Relaxed surfaces of HfZr3N4 (R-3m)

Miller indices refer to the conventional cell with roughly a = 3.2 Å, c = 31.8 Å. A slab's termination, or an adsorbate's site, needn't be the most stable one. Unless it was free, the lattice is the bulk crystal's, which may come from another functional.

A (01-18) slab (4 Hf, 16 N and 12 Zr atoms), relaxed in RPBE:
32
Lattice="3.2566 0 0 0 13.0385 0 0 0 21.9665" pbc="T T F"
N 0 3.267 7.44
N 0 -0.001 7.478
N 0 6.575 7.528
N 0 9.728 7.461
Zr 1.628 1.65 7.625
Hf 1.628 8.167 7.65
Zr 1.628 11.406 7.64
Zr 1.628 4.864 7.654
N 1.628 1.632 9.784
Zr 0 3.276 9.83
N 1.628 4.946 9.84
N 1.628 8.117 9.767
N 1.628 11.424 9.816
Zr 0 0.001 9.855
Hf 0 6.519 9.871
Zr 0 9.805 9.856
Zr 1.628 1.63 12.111
Hf 1.628 4.917 12.096
N 0 6.49 12.127
Zr 1.628 8.159 12.136
Zr 1.628 11.435 12.111
N 0 0.011 12.151
N 0 3.319 12.2
N 0 9.804 12.182
Zr 0 0.03 14.327
Hf 0 3.268 14.317
Zr 0 6.572 14.312
Zr 0 9.785 14.341
N 1.628 4.861 14.439
N 1.628 1.707 14.505
N 1.628 8.168 14.527
N 1.628 11.437 14.489

A (01-18) slab with H added as an adsorbate (1 H, 8 Hf, 32 N and 24 Zr atoms), relaxed in RPBE with the first 32 atoms held:
65
Lattice="6.5133 0 0 0 13.0385 0 0 0 21.9665" pbc="T T F"
N 0 -0.001 6.228
N 3.257 -0.001 6.228
N 0 3.267 6.19
N 3.257 3.267 6.19
N 0 9.728 6.211
N 3.257 9.728 6.211
N 0 6.575 6.278
N 3.257 6.575 6.278
Zr 1.628 1.65 6.375
Zr 4.885 1.65 6.375
Zr 1.628 4.864 6.404
Zr 4.885 4.864 6.404
Hf 1.628 8.167 6.4
Hf 4.885 8.167 6.4
Zr 1.628 11.406 6.39
Zr 4.885 11.406 6.39
N 1.628 1.632 8.534
N 4.885 1.632 8.534
N 1.628 8.117 8.517
N 4.885 8.117 8.517
Zr 0 0.001 8.605
Zr 3.257 0.001 8.605
Zr 0 3.276 8.58
Zr 3.257 3.276 8.58
N 1.628 4.946 8.59
N 4.885 4.946 8.59
Hf 0 6.519 8.621
Hf 3.257 6.519 8.621
Zr 0 9.805 8.606
Zr 3.257 9.805 8.606
N 1.628 11.424 8.566
N 4.885 11.424 8.566
N 0 0.022 10.907
N 3.257 0.045 10.915
Zr 1.599 1.658 10.853
Zr 4.914 1.658 10.853
N 0 3.318 10.941
Hf 1.603 4.891 10.851
Hf 4.91 4.891 10.851
N 0 6.483 10.881
N 3.257 6.471 10.881
Zr 1.628 8.157 10.877
Zr 4.885 8.157 10.877
N 0 9.813 10.925
N 3.257 9.811 10.922
Zr 1.628 11.448 10.853
Zr 4.885 11.448 10.853
N 3.257 3.317 10.967
Zr 3.257 6.579 13.044
Zr 0 0.032 13.08
Zr 3.257 0.026 13.067
Hf 3.256 3.278 13.08
N 1.644 4.878 13.143
N 4.869 4.877 13.144
Zr 0 6.574 13.062
Zr 0 9.792 13.078
Zr 3.257 9.792 13.077
N 1.637 1.705 13.207
N 4.876 1.706 13.207
N 1.628 11.437 13.226
N 4.885 11.437 13.226
Hf 0 3.27 13.325
N 1.628 8.174 13.262
N 4.886 8.174 13.262
H 6.512 3.36 15.242

A (01-18) slab with H added as an adsorbate (1 H, 8 Hf, 32 N and 24 Zr atoms), relaxed in RPBE with the first 32 atoms held:
65
Lattice="6.5133 0 0 0 13.0385 0 0 0 21.9665" pbc="T T F"
N 0 -0.001 6.228
N 3.257 -0.001 6.228
N 0 3.267 6.19
N 3.257 3.267 6.19
N 0 9.728 6.211
N 3.257 9.728 6.211
N 0 6.575 6.278
N 3.257 6.575 6.278
Zr 1.628 1.65 6.375
Zr 4.885 1.65 6.375
Zr 1.628 4.864 6.404
Zr 4.885 4.864 6.404
Hf 1.628 8.167 6.4
Hf 4.885 8.167 6.4
Zr 1.628 11.406 6.39
Zr 4.885 11.406 6.39
N 1.628 1.632 8.534
N 4.885 1.632 8.534
N 1.628 8.117 8.517
N 4.885 8.117 8.517
Zr 0 0.001 8.605
Zr 3.257 0.001 8.605
Zr 0 3.276 8.58
Zr 3.257 3.276 8.58
N 1.628 4.946 8.59
N 4.885 4.946 8.59
Hf 0 6.519 8.621
Hf 3.257 6.519 8.621
Zr 0 9.805 8.606
Zr 3.257 9.805 8.606
N 1.628 11.424 8.566
N 4.885 11.424 8.566
Zr 1.627 1.63 10.85
Zr 4.887 1.63 10.85
Hf 1.613 4.944 10.849
Hf 4.9 4.944 10.849
N 0 0.013 10.899
N 3.257 0.015 10.893
N 0 6.494 10.894
N 3.257 6.49 10.892
Zr 1.615 8.139 10.88
Zr 4.899 8.139 10.88
N 0 9.801 10.936
N 3.257 9.793 10.935
Zr 1.629 11.44 10.854
Zr 4.885 11.44 10.854
N 0 3.328 10.959
N 3.257 3.333 10.954
Zr 0 0.034 13.07
Zr 3.257 0.035 13.067
Hf 0.001 3.276 13.075
Hf 3.257 3.271 13.057
N 1.641 4.854 13.146
N 4.874 4.854 13.146
Zr 3.257 6.571 13.078
Zr 0.001 9.791 13.091
Zr 3.257 9.797 13.077
N 1.627 1.713 13.238
N 4.888 1.713 13.238
N 1.632 8.178 13.233
N 4.882 8.178 13.233
N 1.628 11.437 13.225
N 4.886 11.437 13.225
Zr 0 6.573 13.297
H 0.001 6.408 15.236
